Relaxed structures from a DFT study of these cases:
- MoOCl4 adsorbed on a full inhibitor layer of butanethiol (bound by BuSH → C4H9S* + ½ H2; 5.9 per nm²) on bare Mo(110)
- the reaction MoOCl4 → MoCl4* + O* at a full inhibitor layer of butanethiol (bound by BuSH → C4H9S* + ½ H2; 5.9 per nm²) on bare Mo(110)
- the reaction [C4H9S]* + MoOCl4 → Cl* + [C4H9S]MoOCl3* at a full inhibitor layer of butanethiol (bound by BuSH → C4H9S* + ½ H2; 5.9 per nm²) on bare Mo(110)
- the reaction MoOCl4 → MoOCl4* (between the inhibitors) at a full inhibitor layer of butanethiol (bound by BuSH → C4H9S* + ½ H2; 5.9 per nm²) on bare Mo(110)
- MoOCl4 adsorbed on a full inhibitor layer of butanethiol (bound by BuSH → C4H9S* + ½ H2; 5.9 per nm²), less one molecule per cell, on bare Mo(110)
- the reaction MoOCl4 → MoOCl3* + Cl* at a full inhibitor layer of butanethiol (bound by BuSH → C4H9S* + ½ H2; 5.9 per nm²), less one molecule per cell, on bare Mo(110)

They can include metastable forms and reference structures, such as a clean host or a free molecule. Learned potentials proposed many of the starting structures, and made any amorphous part.

A slab (C36Cl4H81Mo89OS9), relaxed in r2SCAN+rVV10 with the first 44 atoms held:
220
Lattice="12.9631 0 0 -6.1003 11.8623 0 0 0 30" pbc="T T F"
Mo 6.482 0 6
Mo 9.15 0.539 6
Mo 11.819 1.078 6
Mo 1.525 1.618 6
Mo 4.194 2.157 6
Mo 6.863 2.696 6
Mo 9.532 3.235 6
Mo -0.762 3.774 6
Mo 1.906 4.314 6
Mo 4.575 4.853 6
Mo 7.244 5.392 6
Mo -3.05 5.931 6
Mo -0.381 6.47 6
Mo 2.288 7.01 6
Mo 4.957 7.549 6
Mo 7.625 8.088 6
Mo -2.669 8.627 6
Mo 0 9.166 6
Mo 2.669 9.706 6
Mo 5.338 10.245 6
Mo -4.957 10.784 6
Mo -2.288 11.323 6
Mo 0 0 8.223
Mo 2.669 0.539 8.223
Mo 5.338 1.078 8.223
Mo 8.007 1.618 8.223
Mo 10.676 2.157 8.223
Mo 0.381 2.696 8.223
Mo 3.05 3.235 8.223
Mo 5.719 3.774 8.223
Mo 8.388 4.314 8.223
Mo -1.906 4.853 8.223
Mo 0.763 5.392 8.223
Mo 3.431 5.931 8.223
Mo 6.1 6.47 8.223
Mo 8.769 7.01 8.223
Mo -1.525 7.549 8.223
Mo 1.144 8.088 8.223
Mo 3.813 8.627 8.223
Mo 6.482 9.166 8.223
Mo -3.813 9.706 8.223
Mo -1.144 10.245 8.223
Mo 1.525 10.784 8.223
Mo 4.194 11.323 8.223
Mo 9.157 0.553 10.409
Mo 11.818 1.104 10.423
Mo 6.831 2.705 10.414
Mo 4.52 4.856 10.433
Mo 7.262 5.375 10.43
Mo -0.4 6.475 10.413
Mo 4.976 7.559 10.419
Mo 7.636 8.111 10.447
Mo 2.646 9.731 10.42
Mo 5.365 10.227 10.427
Mo -4.963 10.771 10.447
Mo 6.472 0.018 10.475
Mo 1.545 1.625 10.461
Mo 4.184 2.136 10.459
Mo 9.538 3.245 10.521
Mo -0.765 3.782 10.535
Mo 1.916 4.33 10.484
Mo 9.902 5.914 10.472
Mo 2.292 7.011 10.466
Mo -2.668 8.639 10.455
Mo 0.006 9.169 10.481
Mo -2.275 11.309 10.453
Mo 5.697 3.744 12.503
Mo 6.126 6.443 12.52
Mo 4.296 11.318 12.509
Mo 2.656 0.527 12.578
Mo 8.038 1.593 12.584
Mo 0.355 2.626 12.61
Mo 3.523 6.035 12.642
Mo 8.758 6.919 12.583
Mo 1.121 8.064 12.603
Mo 3.852 8.671 12.596
Mo 1.619 10.827 12.613
Mo -6.062 11.803 12.597
Mo 10.659 2.08 12.731
Mo -1.858 4.824 12.739
Mo 0.795 5.52 12.719
Mo -1.486 7.524 12.65
Mo -3.82 9.663 12.707
Mo -1.113 10.316 12.679
Mo 5.409 1.05 12.758
Mo 3.004 3.18 12.818
Mo 8.267 4.28 12.78
Mo 6.489 9.122 12.753
O -2.191 9.075 13.866
S 9.334 0.553 14.363
S 2.432 4.894 14.415
S 5.089 7.621 14.384
S 6.633 2.831 14.483
S -1.169 3.215 14.484
Cl 2.121 9.263 14.487
S -5.376 10.46 14.496
S 9.099 5.672 14.617
S 2.942 1.637 14.705
Cl -0.674 6.244 14.724
Mo -0.413 8.786 14.898
S -0.368 11.245 14.97
H 0.718 1.227 15.587
H 4.745 2.842 15.926
H 7.092 5.513 15.94
C 1.575 1.788 15.963
H 1.296 2.838 15.977
H 9.97 3.188 15.987
H 5.579 4.393 15.978
H 7.838 7.116 15.992
H 7.774 0.18 16.083
C 8.785 0.588 16.139
C 5.722 3.313 16.053
C 1.846 5.242 16.121
C 8.031 6.046 16.07
H 1.648 6.315 16.12
H 3.415 7.336 16.054
C 4.37 7.856 16.09
H 4.146 8.922 16.129
C 11.025 2.964 16.154
H 0.874 4.753 16.166
H 5.955 9.926 16.175
C 6.922 10.426 16.233
H 11.144 1.896 16.345
H -2.358 11.143 16.32
H 4.577 0.838 16.449
H 8.716 1.649 16.372
Cl -2.187 8.354 16.535
H 6.737 11.479 16.46
C -1.39 11.622 16.457
H 10.689 0.086 17.046
Cl 0.916 8.341 16.977
H 3.423 10.629 17.01
H -1.539 4.85 17.122
H 7.973 8.745 17.086
H -4.115 10.219 17.176
C 3.526 11.708 17.157
H 2.159 0.241 17.339
C 2.042 1.323 17.335
H 6.576 1.808 17.317
C 6.408 2.889 17.331
H -0.271 3.65 17.289
C -1.351 3.784 17.281
H 2.89 3.782 17.323
H 9.003 4.629 17.34
C 2.693 4.856 17.308
H 3.666 5.349 17.271
H 5.409 6.368 17.254
C 5.194 7.44 17.282
H 6.158 7.944 17.269
C 7.84 9.813 17.268
H 7.395 3.357 17.407
C 8.756 5.693 17.354
H 9.701 6.24 17.379
H 3.039 1.725 17.534
H -0.59 10.069 17.693
C -0.704 11.148 17.721
H 0.308 11.562 17.778
H 0.116 1.356 18.301
C 1.126 1.745 18.475
H 4.613 2.738 18.505
H 1.034 2.831 18.462
H 0.92 4.861 18.517
H 1.771 6.357 18.548
H 7.592 7.054 18.511
H 3.44 7.33 18.513
H 4.221 8.874 18.538
C 9.161 0.224 18.568
H 9.063 1.314 18.623
C 5.583 3.241 18.566
C 11.054 3.336 18.632
H 9.968 3.47 18.635
H 5.354 4.311 18.565
C 1.928 5.277 18.568
H 7.042 5.408 18.622
C 7.942 6.025 18.596
C 4.424 7.799 18.554
H 11.218 2.261 18.749
H 6.289 9.634 18.748
C 7.29 10.067 18.667
H 2.058 11.683 18.732
H 7.142 11.143 18.789
H -2.515 11.188 18.853
C -1.48 11.513 18.978
H 4.582 0.736 19.108
H 11.107 0.105 19.53
H -1.339 5.156 19.672
H 8.29 8.461 19.74
H -3.78 9.963 19.73
H 4.021 10.522 19.737
C 3.984 11.611 19.681
C -1.301 4.074 19.818
C -4.785 9.543 19.788
C 1.619 1.32 19.853
H 6.497 1.787 19.887
C 6.284 2.858 19.861
H 2.709 3.772 19.924
C 2.589 4.855 19.87
C 8.708 5.872 19.9
H 5.377 6.366 19.886
H 9.605 6.495 19.9
C 5.117 7.426 19.859
H 1.666 0.238 19.96
H 2.625 1.7 20.042
H 7.235 3.387 19.96
H -0.256 3.796 19.966
H 3.578 5.299 19.978
H 6.041 7.984 20.009
H 9.024 4.841 20.064
H -0.897 9.771 20.117
C -0.89 10.859 20.219
H 0.149 11.164 20.371
H 0.964 1.707 20.638
H 9.744 0.117 20.651
H 5.673 3.1 20.733
H -1.834 3.842 20.743
H 1.99 5.167 20.729
H 4.464 7.628 20.71
H 8.092 6.167 20.754
H 7.765 9.793 20.769
H -1.449 11.123 21.12

A slab (C36Cl4H81Mo89OS9), relaxed in r2SCAN+rVV10 with the first 44 atoms held:
220
Lattice="12.9631 0 0 -6.1003 11.8623 0 0 0 30" pbc="T T F"
Mo 6.482 0 6
Mo 9.15 0.539 6
Mo 11.819 1.078 6
Mo 1.525 1.618 6
Mo 4.194 2.157 6
Mo 6.863 2.696 6
Mo 9.532 3.235 6
Mo -0.762 3.774 6
Mo 1.906 4.314 6
Mo 4.575 4.853 6
Mo 7.244 5.392 6
Mo -3.05 5.931 6
Mo -0.381 6.47 6
Mo 2.288 7.01 6
Mo 4.957 7.549 6
Mo 7.625 8.088 6
Mo -2.669 8.627 6
Mo 0 9.166 6
Mo 2.669 9.706 6
Mo 5.338 10.245 6
Mo -4.957 10.784 6
Mo -2.288 11.323 6
Mo 0 0 8.223
Mo 2.669 0.539 8.223
Mo 5.338 1.078 8.223
Mo 8.007 1.618 8.223
Mo 10.676 2.157 8.223
Mo 0.381 2.696 8.223
Mo 3.05 3.235 8.223
Mo 5.719 3.774 8.223
Mo 8.388 4.314 8.223
Mo -1.906 4.853 8.223
Mo 0.763 5.392 8.223
Mo 3.431 5.931 8.223
Mo 6.1 6.47 8.223
Mo 8.769 7.01 8.223
Mo -1.525 7.549 8.223
Mo 1.144 8.088 8.223
Mo 3.813 8.627 8.223
Mo 6.482 9.166 8.223
Mo -3.813 9.706 8.223
Mo -1.144 10.245 8.223
Mo 1.525 10.784 8.223
Mo 4.194 11.323 8.223
Mo 9.133 0.547 10.422
Mo 11.816 1.113 10.409
Mo 6.818 2.694 10.404
Mo 4.526 4.859 10.431
Mo 7.279 5.375 10.436
Mo -0.398 6.471 10.421
Mo 4.999 7.546 10.39
Mo 2.646 9.724 10.419
Mo 5.364 10.227 10.418
Mo -4.963 10.791 10.423
Mo -2.277 11.323 10.449
Mo 6.457 0.004 10.486
Mo 1.548 1.639 10.452
Mo 4.178 2.139 10.457
Mo 9.542 3.247 10.517
Mo -0.766 3.785 10.528
Mo 1.917 4.341 10.485
Mo 9.899 5.922 10.502
Mo 2.305 7.021 10.475
Mo 7.658 8.115 10.462
Mo -2.662 8.648 10.46
Mo 0.01 9.172 10.492
Mo 5.701 3.74 12.507
Mo 6.165 6.46 12.501
Mo 4.294 11.35 12.478
Mo 2.654 0.534 12.605
Mo 8.051 1.575 12.585
Mo 0.359 2.643 12.602
Mo 3.548 6.052 12.645
Mo -1.408 7.527 12.621
Mo 3.844 8.684 12.588
Mo -6.069 11.847 12.556
Mo 10.66 2.083 12.721
Mo 8.243 4.228 12.715
Mo 0.819 5.488 12.694
Mo 8.835 6.929 12.683
Mo 1.151 8.102 12.653
Mo 6.441 9.138 12.719
Mo -3.851 9.763 12.681
Mo -1.177 10.277 12.693
Mo 1.591 10.803 12.742
Mo 5.425 1.047 12.778
Mo 3.027 3.188 12.809
Mo -1.843 4.805 12.779
O 2.372 9.271 13.795
S 5.095 7.596 14.345
S 9.311 0.48 14.375
S 2.454 4.906 14.419
S 7.507 10.524 14.439
S 6.574 2.779 14.5
S -1.14 3.176 14.491
Cl -3.053 8.39 14.535
S 9.112 5.402 14.588
S 3.027 1.64 14.707
Cl -0.684 6.227 14.713
Mo -0.592 8.782 14.801
S -0.289 11.207 14.857
H 0.818 1.235 15.629
H 5.555 4.48 15.887
H 7.894 7.011 15.86
C 1.68 1.804 15.98
H 1.396 2.853 15.988
H 4.707 2.939 15.975
H 10.007 3.098 16.004
C 5.692 3.407 16.037
H 7.173 5.407 16
C 8.11 5.957 16.04
H 3.479 7.281 16.024
C 4.413 7.838 16.045
H 4.127 8.89 16.045
C 1.828 5.287 16.11
H 1.618 6.359 16.068
C 8.848 0.459 16.179
C 11.069 2.89 16.155
H 0.868 4.774 16.152
H 6.041 9.95 16.232
C 7.008 10.454 16.221
H 1.783 11.814 16.157
H 11.205 1.823 16.323
Cl 1.363 8.689 16.27
H 4.775 0.896 16.365
H 8.694 1.507 16.435
H -2.092 11.162 16.422
C -1.139 11.691 16.441
H 6.839 11.5 16.49
H 3.727 10.566 16.915
H 8.111 8.753 16.983
H -3.958 10.228 17.027
H 10.809 0.156 17.058
Cl -1.637 8.38 17.137
C 3.689 11.633 17.147
H -1.491 4.764 17.151
H 5.486 6.398 17.232
C 5.263 7.469 17.235
H 6.225 7.979 17.197
C -4.962 9.823 17.175
C 2.189 1.359 17.343
H 6.651 1.978 17.295
C 6.424 3.046 17.31
H -0.229 3.554 17.307
C -1.309 3.695 17.293
C 2.657 4.957 17.326
H 3.631 5.447 17.288
C 8.883 5.739 17.322
H -3.168 6.343 17.295
H 2.327 0.277 17.359
H 7.39 3.562 17.355
H 2.854 3.885 17.4
H 9.189 4.692 17.376
H 3.187 1.779 17.507
H 0.037 10.311 17.599
C -0.341 11.329 17.678
H 6.625 0.124 17.777
H 0.292 1.372 18.369
C 1.301 1.779 18.506
H 4.663 2.816 18.52
H 1.188 2.865 18.489
H 0.853 5.019 18.491
C 1.859 5.441 18.543
H 1.708 6.522 18.46
H 7.718 7.122 18.459
H 3.522 7.385 18.487
C 4.508 7.851 18.51
H 4.308 8.926 18.474
C 11.082 3.222 18.629
C 5.617 3.352 18.569
H 9.995 3.357 18.627
H 5.355 4.414 18.598
H 7.172 5.477 18.6
C 8.071 6.096 18.558
C 7.517 10.078 18.602
C 3.189 11.838 18.585
H 8.969 1.018 18.699
H 11.239 2.143 18.718
H 6.516 9.651 18.71
H -2.127 10.894 18.744
H -5.585 11.154 18.729
H 2.298 11.224 18.736
C -1.199 11.438 18.931
H 4.623 0.618 19.116
H 11.247 0.207 19.514
H 8.566 8.477 19.635
H -3.542 9.996 19.646
H -1.334 5.011 19.73
C -4.536 9.553 19.702
H 4.467 10.458 19.691
C 4.215 11.518 19.666
H 6.59 1.89 19.834
C 6.358 2.958 19.838
C -1.275 3.926 19.836
H -3.201 6.559 19.828
C 5.211 7.496 19.814
H 1.985 0.289 19.941
C 1.853 1.368 19.864
H 7.302 3.502 19.927
C 2.491 5.083 19.879
C 8.853 5.954 19.855
H 5.437 6.429 19.869
H 6.156 8.027 19.932
H 2.833 1.821 20.038
H -0.223 3.663 19.959
H 2.592 4.002 19.992
H 9.151 4.919 20.028
H 3.487 5.515 19.98
H -0.278 9.796 19.981
C -0.509 10.85 20.153
H 0.43 11.368 20.369
H 1.192 1.686 20.673
H 5.766 3.169 20.731
H 1.884 5.45 20.709
H 8.257 6.274 20.713
H 4.58 7.745 20.669
H -4.951 9.779 20.688
H 3.829 11.785 20.652
H -1.793 3.649 20.756
H -1.138 10.922 21.043

A slab (C36Cl4H81Mo89OS9), relaxed in r2SCAN+rVV10 with the first 44 atoms held:
220
Lattice="12.9631 0 0 -6.1003 11.8623 0 0 0 30" pbc="T T F"
Mo 6.482 0 6
Mo 9.15 0.539 6
Mo 11.819 1.078 6
Mo 1.525 1.618 6
Mo 4.194 2.157 6
Mo 6.863 2.696 6
Mo 9.532 3.235 6
Mo -0.762 3.774 6
Mo 1.906 4.314 6
Mo 4.575 4.853 6
Mo 7.244 5.392 6
Mo -3.05 5.931 6
Mo -0.381 6.47 6
Mo 2.288 7.01 6
Mo 4.957 7.549 6
Mo 7.625 8.088 6
Mo -2.669 8.627 6
Mo 0 9.166 6
Mo 2.669 9.706 6
Mo 5.338 10.245 6
Mo -4.957 10.784 6
Mo -2.288 11.323 6
Mo 0 0 8.223
Mo 2.669 0.539 8.223
Mo 5.338 1.078 8.223
Mo 8.007 1.618 8.223
Mo 10.676 2.157 8.223
Mo 0.381 2.696 8.223
Mo 3.05 3.235 8.223
Mo 5.719 3.774 8.223
Mo 8.388 4.314 8.223
Mo -1.906 4.853 8.223
Mo 0.763 5.392 8.223
Mo 3.431 5.931 8.223
Mo 6.1 6.47 8.223
Mo 8.769 7.01 8.223
Mo -1.525 7.549 8.223
Mo 1.144 8.088 8.223
Mo 3.813 8.627 8.223
Mo 6.482 9.166 8.223
Mo -3.813 9.706 8.223
Mo -1.144 10.245 8.223
Mo 1.525 10.784 8.223
Mo 4.194 11.323 8.223
Mo 6.479 0.007 10.439
Mo 11.808 1.087 10.448
Mo 1.549 1.596 10.43
Mo 4.176 2.157 10.421
Mo -0.774 3.779 10.442
Mo 1.9 4.358 10.43
Mo 9.891 5.95 10.401
Mo 7.572 8.089 10.419
Mo -2.657 8.606 10.424
Mo 2.665 9.707 10.396
Mo -4.921 10.787 10.407
Mo -2.281 11.339 10.433
Mo 9.163 0.559 10.528
Mo 6.865 2.689 10.468
Mo 9.527 3.232 10.509
Mo 4.597 4.874 10.476
Mo 7.244 5.36 10.457
Mo -0.405 6.462 10.466
Mo 2.282 7.013 10.514
Mo 4.966 7.566 10.459
Mo -0.013 9.128 10.47
Mo 5.34 10.266 10.477
Mo 0.483 2.687 12.48
Mo 8.775 7.013 12.511
Mo -3.815 9.696 12.538
Mo 5.332 1.033 12.647
Mo 3.104 3.222 12.578
Mo 5.696 3.735 12.609
Mo -1.881 4.885 12.57
Mo 1.088 8.044 12.585
Mo 6.551 9.221 12.56
Mo -1.184 10.163 12.566
Mo 1.544 10.726 12.637
Mo 4.206 11.264 12.633
Mo -5.977 11.849 12.641
Mo 8.012 1.6 12.699
Mo 8.388 4.356 12.663
Mo 3.392 5.925 12.659
Mo 3.804 8.694 12.721
Mo 2.725 0.572 12.765
Mo 0.803 5.322 12.773
Mo 6.086 6.461 12.79
Mo -1.63 7.534 12.809
Mo 10.733 2.309 12.903
O 6.821 0.363 13.877
S -0.678 3.728 14.335
Cl 11.565 0.47 14.421
S 5.444 8.109 14.416
S 3.883 1.971 14.486
S -3.155 6.227 14.501
S -4.527 11.02 14.451
S 6.609 4.849 14.551
S -0.835 8.984 14.628
Cl 2.207 9.164 14.585
S 9.095 2.135 14.827
S 2.261 5.32 14.79
Mo 2.449 11.733 14.854
H 4.617 4.782 15.906
H 8.875 7.915 15.934
H 7.986 6.397 16.02
H 6.684 10.816 16.028
H 5.626 3.355 16.11
C -0.948 4.091 16.129
C 5.639 4.444 16.1
H 0.671 6.622 16.067
C 8.983 6.837 16.069
H 2.227 7.415 16.072
C -5.299 11.286 16.116
H 0.63 0.5 16.171
H 2.216 1.602 16.153
C 3.192 2.081 16.216
H -2.031 4.115 16.223
C 1.745 6.451 16.172
H 4.629 6.841 16.224
C 4.857 7.904 16.155
H 3.93 8.471 16.173
C -1.636 9.411 16.226
H -1.734 10.497 16.168
H 3.035 3.155 16.343
H 8.814 4.031 16.26
H -0.579 5.109 16.253
H -2.628 8.972 16.286
H 7.512 2.826 16.399
C 8.591 2.972 16.379
Cl 3.929 10.996 16.654
Cl 0.835 11.813 16.708
H -0.743 2.144 17.035
H 0.75 3.074 16.982
C -0.329 3.153 17.144
H 0.295 9.306 17.141
H 4.171 0.423 17.174
H -2.183 6.747 17.235
H 5.902 9.463 17.165
C 4.05 1.498 17.315
H 5.067 1.888 17.262
C -3.23 6.449 17.327
C 5.714 8.4 17.297
H -4.53 9.696 17.331
C -4.579 10.788 17.343
C 6.22 5.002 17.389
H 9.742 5.36 17.432
H 6.156 6.087 17.393
H 6.683 7.897 17.351
C -0.732 9.02 17.384
H -3.552 11.152 17.385
H 9.031 1.236 17.524
H 7.282 4.763 17.463
H 3.213 5.75 17.543
C 2.123 5.829 17.502
H -0.732 7.935 17.515
C 9.219 2.305 17.585
H 10.302 2.425 17.578
H 1.747 4.804 17.573
H 0.681 0.493 18.527
C -0.616 3.704 18.547
H -3.869 8.136 18.497
H 3.957 8.734 18.462
H -1.201 10.788 18.453
H 6.582 10.913 18.513
H 5.598 3.356 18.595
C 5.512 4.442 18.618
H -0.181 4.705 18.624
H 4.442 4.653 18.552
C 9.147 7.049 18.601
H 4.63 7.128 18.646
H 1.964 7.679 18.59
C 4.898 8.187 18.577
C -5.348 11.266 18.573
C 3.443 1.798 18.685
H -1.695 3.847 18.66
C 1.638 6.64 18.697
H 0.544 6.676 18.686
H 8.117 6.702 18.732
C -1.135 9.721 18.675
H 2.465 1.319 18.752
H 7.541 2.707 18.838
H 3.251 2.874 18.758
C 8.629 2.808 18.894
H 8.836 3.876 19.03
H -2.134 9.402 18.99
H 0.853 9.875 19.503
H 0.978 2.704 19.631
H -0.563 1.846 19.664
C -0.104 2.836 19.686
H -1.956 7.023 19.714
H 5.309 1.774 19.814
C -2.992 6.694 19.832
C -0.137 9.523 19.808
H 4.415 0.27 19.891
C 4.303 1.354 19.864
C 6.046 4.96 19.946
C 5.577 8.626 19.865
H 5.659 9.71 19.92
C -4.714 10.847 19.89
H 8.918 0.955 19.962
H 9.986 5.614 20
H 5.921 6.039 20.038
C 2.116 6.074 20.027
H 6.583 8.21 19.955
H -4.654 9.76 19.974
H -3.7 11.24 19.981
C 9.138 2.018 20.092
H 7.108 4.74 20.064
H 1.797 5.034 20.149
H 3.206 6.093 20.097
H -0.05 8.473 20.093
H 10.218 2.123 20.208
H -0.336 3.288 20.653
H -3.391 7.166 20.732
H 5.002 8.296 20.734
H -0.433 10.083 20.699
H -5.292 11.211 20.742
H 3.855 1.664 20.811
H 5.517 4.495 20.781
H 1.721 6.645 20.87
H 8.668 2.353 21.019

A slab (C36Cl4H81Mo89OS9, net moment 1.5 μB), relaxed in r2SCAN+rVV10 with the first 44 atoms held:
220
Lattice="12.9631 0 0 -6.1003 11.8623 0 0 0 30" pbc="T T F"
Mo 6.482 0 6
Mo 9.15 0.539 6
Mo 11.819 1.078 6
Mo 1.525 1.618 6
Mo 4.194 2.157 6
Mo 6.863 2.696 6
Mo 9.532 3.235 6
Mo -0.762 3.774 6
Mo 1.906 4.314 6
Mo 4.575 4.853 6
Mo 7.244 5.392 6
Mo -3.05 5.931 6
Mo -0.381 6.47 6
Mo 2.288 7.01 6
Mo 4.957 7.549 6
Mo 7.625 8.088 6
Mo -2.669 8.627 6
Mo 0 9.166 6
Mo 2.669 9.706 6
Mo 5.338 10.245 6
Mo -4.957 10.784 6
Mo -2.288 11.323 6
Mo 0 0 8.223
Mo 2.669 0.539 8.223
Mo 5.338 1.078 8.223
Mo 8.007 1.618 8.223
Mo 10.676 2.157 8.223
Mo 0.381 2.696 8.223
Mo 3.05 3.235 8.223
Mo 5.719 3.774 8.223
Mo 8.388 4.314 8.223
Mo -1.906 4.853 8.223
Mo 0.763 5.392 8.223
Mo 3.431 5.931 8.223
Mo 6.1 6.47 8.223
Mo 8.769 7.01 8.223
Mo -1.525 7.549 8.223
Mo 1.144 8.088 8.223
Mo 3.813 8.627 8.223
Mo 6.482 9.166 8.223
Mo -3.813 9.706 8.223
Mo -1.144 10.245 8.223
Mo 1.525 10.784 8.223
Mo 4.194 11.323 8.223
Mo 6.482 0.006 10.443
Mo 11.809 1.091 10.444
Mo 1.548 1.596 10.43
Mo 4.176 2.158 10.42
Mo -0.775 3.778 10.446
Mo 1.9 4.358 10.43
Mo 9.892 5.95 10.403
Mo 7.571 8.089 10.421
Mo -2.657 8.606 10.424
Mo 2.663 9.704 10.393
Mo -4.921 10.787 10.407
Mo -2.281 11.341 10.434
Mo 9.167 0.56 10.525
Mo 6.864 2.687 10.469
Mo 9.526 3.233 10.507
Mo 4.597 4.875 10.476
Mo 7.244 5.36 10.455
Mo -0.406 6.46 10.468
Mo 2.282 7.012 10.513
Mo 4.963 7.566 10.461
Mo -0.015 9.128 10.468
Mo 5.34 10.264 10.473
Mo 0.484 2.688 12.48
Mo 8.775 7.013 12.513
Mo -3.813 9.696 12.535
Mo 5.33 1.033 12.649
Mo 3.104 3.219 12.578
Mo 5.696 3.733 12.609
Mo -1.885 4.885 12.582
Mo 1.092 8.039 12.577
Mo 6.546 9.221 12.568
Mo -1.182 10.162 12.567
Mo 1.562 10.711 12.635
Mo 4.203 11.271 12.605
Mo -5.989 11.852 12.636
Mo 8.013 1.61 12.707
Mo 8.384 4.349 12.65
Mo 3.393 5.924 12.658
Mo 3.808 8.696 12.726
Mo 2.722 0.569 12.762
Mo 0.802 5.321 12.776
Mo 6.092 6.459 12.793
Mo -1.626 7.539 12.815
Mo 10.724 2.298 12.913
O 6.816 0.352 13.863
S -0.679 3.714 14.34
Cl 11.546 0.451 14.415
S 5.439 8.099 14.422
S -4.545 11.013 14.447
S 3.87 1.965 14.489
S 6.619 4.842 14.549
S -3.14 6.241 14.498
S -0.842 9.001 14.637
Cl 2.193 9.127 14.606
S 9.086 2.087 14.837
S 2.264 5.318 14.794
Mo 2.384 11.667 14.939
H 4.628 4.762 15.907
H 8.879 7.913 15.94
H 8.009 6.384 16.025
H 6.665 10.803 16.022
H 2.18 1.609 16.133
H 5.644 3.338 16.104
C -0.942 4.094 16.131
C 5.652 4.429 16.098
H 0.681 6.623 16.078
C 9 6.836 16.073
H 2.242 7.404 16.089
C -5.322 11.279 16.112
H 0.601 0.493 16.162
C 3.154 2.089 16.207
H 8.844 4.026 16.224
H -2.025 4.117 16.225
H -0.575 5.115 16.244
C 1.753 6.443 16.183
H 4.634 6.825 16.229
C 4.862 7.888 16.162
H 3.936 8.456 16.188
C -1.651 9.445 16.227
H -1.753 10.53 16.16
H 2.995 3.165 16.321
H -2.64 9.001 16.294
H 7.532 2.84 16.409
C 8.611 2.971 16.368
Cl 3.909 10.964 16.708
Cl 6.893 0.065 16.777
H 0.758 3.092 16.997
H -0.731 2.156 17.054
H 0.28 9.38 17.146
H 4.123 0.443 17.193
C -0.321 3.168 17.155
H -2.168 6.773 17.245
H 5.912 9.443 17.173
C 4 1.519 17.322
H 5.015 1.91 17.272
C -3.21 6.455 17.33
H 6.696 7.877 17.346
C 5.726 8.38 17.302
H -4.546 9.699 17.337
C -4.602 10.791 17.343
C 6.233 4.986 17.387
H 9.78 5.366 17.429
H 6.167 6.07 17.392
C -0.74 9.066 17.384
H -3.578 11.162 17.386
H 9.07 1.251 17.531
H 7.295 4.749 17.459
C 2.126 5.822 17.514
H -0.712 7.98 17.503
C 9.247 2.323 17.581
H 10.327 2.451 17.569
H 1.743 4.8 17.593
H 3.215 5.736 17.557
H 0.644 0.497 18.518
H 4.456 4.63 18.549
H -3.891 8.124 18.504
H 3.977 8.706 18.478
H -1.249 10.811 18.475
H 6.555 10.91 18.511
H 5.617 3.337 18.59
C -0.615 3.729 18.553
C 5.526 4.422 18.615
H -0.188 4.733 18.623
C 9.148 7.038 18.604
H 1.977 7.683 18.586
C 4.918 8.16 18.585
C -5.378 11.27 18.569
C 3.387 1.831 18.685
H -1.695 3.867 18.661
C 1.644 6.647 18.702
H 0.551 6.689 18.689
H 8.126 6.668 18.726
H 4.652 7.1 18.651
C -1.162 9.742 18.682
H 2.405 1.359 18.751
H 7.568 2.72 18.831
H 3.203 2.908 18.752
C 8.654 2.83 18.887
H 8.854 3.901 19.015
H -2.157 9.399 18.988
H 0.821 9.917 19.514
H -0.548 1.878 19.682
H 0.981 2.755 19.656
C -0.102 2.874 19.701
H -1.963 7.046 19.731
H 5.248 1.801 19.823
C -2.993 6.695 19.839
C -0.163 9.547 19.814
H 4.348 0.302 19.9
C 4.239 1.386 19.869
C 6.057 4.939 19.946
C 5.604 8.594 19.871
H 5.685 9.678 19.93
C -4.739 10.863 19.888
H 8.949 0.989 19.972
H 10.006 5.615 20.004
H 5.929 6.017 20.04
C 2.118 6.089 20.037
H 6.611 8.178 19.955
H -4.669 9.777 19.976
H -3.729 11.264 19.977
C 9.167 2.053 20.091
H 7.119 4.721 20.066
H 3.209 6.097 20.104
H -0.06 8.495 20.086
H 10.247 2.16 20.204
H 1.789 5.055 20.17
H -0.349 3.33 20.663
H -3.409 7.156 20.737
H 5.033 8.261 20.742
H -0.469 10.092 20.71
H -5.32 11.225 20.739
H 3.79 1.701 20.814
H 5.526 4.47 20.778
H 1.731 6.673 20.875
H 8.698 2.396 21.016
